Relaxed crystal structures

FeGa5 (I4/mcm), relaxed in r2SCAN:
{"group": "I4/mcm", "cell": {"a": 6.341, "c": 9.541}, "sites": [["Fe", "4a", 0, 0, 0.25], ["Ga", "4c", 0, 0, 0], ["Ga", "16l", 0.1523, 0.6523, 0.1458]]}

FeGa4 (P4/mmm), relaxed in r2SCAN:
{"group": "P4/mmm", "cell": {"a": 4.06, "c": 5.289}, "sites": [["Fe", "1a", 0, 0, 0], ["Ga", "4i", 0, 0.5, 0.2591]]}

ScGa2Al (P-3m1), relaxed in r2SCAN:
{"group": "P-3m1", "cell": {"a": 5.76, "c": 7.03}, "sites": [["Sc", "1a", 0, 0, 0], ["Al", "3e", 0.5, 0, 0], ["Sc", "2d", "1/3", "2/3", 0.342], ["Ga", "6i", 0.8325, 0.1675, 0.3276]]}

YGa2Al (P-3m1), relaxed in r2SCAN:
{"group": "P-3m1", "cell": {"a": 6, "c": 7.375}, "sites": [["Y", "1a", 0, 0, 0], ["Al", "3e", 0.5, 0, 0], ["Y", "2d", "1/3", "2/3", 0.3431], ["Ga", "6i", 0.8298, 0.1702, 0.3228]]}

ZrGa2Al (P-3m1), relaxed in r2SCAN:
{"group": "P-3m1", "cell": {"a": 5.782, "c": 7.063}, "sites": [["Zr", "1a", 0, 0, 0], ["Al", "3e", 0.5, 0, 0], ["Zr", "2d", "1/3", "2/3", 0.3407], ["Ga", "6i", 0.831, 0.169, 0.3276]]}

HfGa2Al (P-3m1), relaxed in r2SCAN:
{"group": "P-3m1", "cell": {"a": 5.744, "c": 7.024}, "sites": [["Hf", "1a", 0, 0, 0], ["Al", "3e", 0.5, 0, 0], ["Hf", "2d", "1/3", "2/3", 0.3424], ["Ga", "6i", 0.8313, 0.1687, 0.3269]]}

ScGa3Al2 (P-3m1), relaxed in r2SCAN:
{"group": "P-3m1", "cell": {"a": 5.692, "c": 7.23}, "sites": [["Al", "1a", 0, 0, 0], ["Al", "3e", 0.5, 0, 0], ["Sc", "2d", "1/3", "2/3", 0.3539], ["Ga", "6i", 0.8355, 0.1645, 0.3159]]}

ScGa3Al2 (P4/mmm), relaxed in r2SCAN:
{"group": "P4/mmm", "cell": {"a": 4.061, "c": 12.213}, "sites": [["Al", "1a", 0, 0, 0], ["Al", "1c", 0.5, 0.5, 0], ["Ga", "4i", 0, 0.5, 0.1635], ["Sc", "2g", 0, 0, 0.3367], ["Al", "2h", 0.5, 0.5, 0.3334], ["Ga", "2e", 0, 0.5, 0.5]]}

ScGa2Al3 (P4/mmm), relaxed in r2SCAN:
{"group": "P4/mmm", "cell": {"a": 4.033, "c": 12.313}, "sites": [["Al", "1a", 0, 0, 0], ["Al", "1c", 0.5, 0.5, 0], ["Al", "4i", 0, 0.5, 0.1618], ["Sc", "2g", 0, 0, 0.3395], ["Ga", "2h", 0.5, 0.5, 0.3235], ["Ga", "2e", 0, 0.5, 0.5]]}

ScGa3Al2 (P-4m2), relaxed in r2SCAN:
{"group": "P-4m2", "cell": {"a": 3.998, "c": 6.746}, "sites": [["Sc", "1a", 0, 0, 0], ["Ga", "1b", 0.5, 0.5, 0], ["Ga", "2g", 0, 0.5, 0.2984], ["Al", "2g", 0, 0.5, 0.6781]]}

ScGa3Al2 (P-3m1), relaxed in r2SCAN:
{"group": "P-3m1", "cell": {"a": 5.704, "c": 14.281}, "sites": [["Al", "2d", "1/3", "2/3", 0.077], ["Al", "6i", 0.8343, 0.1657, 0.0802], ["Sc", "2c", 0, 0, 0.2567], ["Ga", "6i", 0.4973, 0.5027, 0.2409], ["Sc", "2d", "1/3", "2/3", 0.5855], ["Ga", "6i", 0.1673, 0.8327, 0.4179]]}
